Relaxed crystal structures

Sn2GeSi (I-42d), relaxed in HSEsol:
{"group": "I-42d", "cell": {"a": 6.012, "c": 12.021}, "sites": [["Sn", "8d", 0.2556, 0.25, 0.125], ["Ge", "4a", 0, 0, 0], ["Si", "4b", 0, 0, 0.5]]}
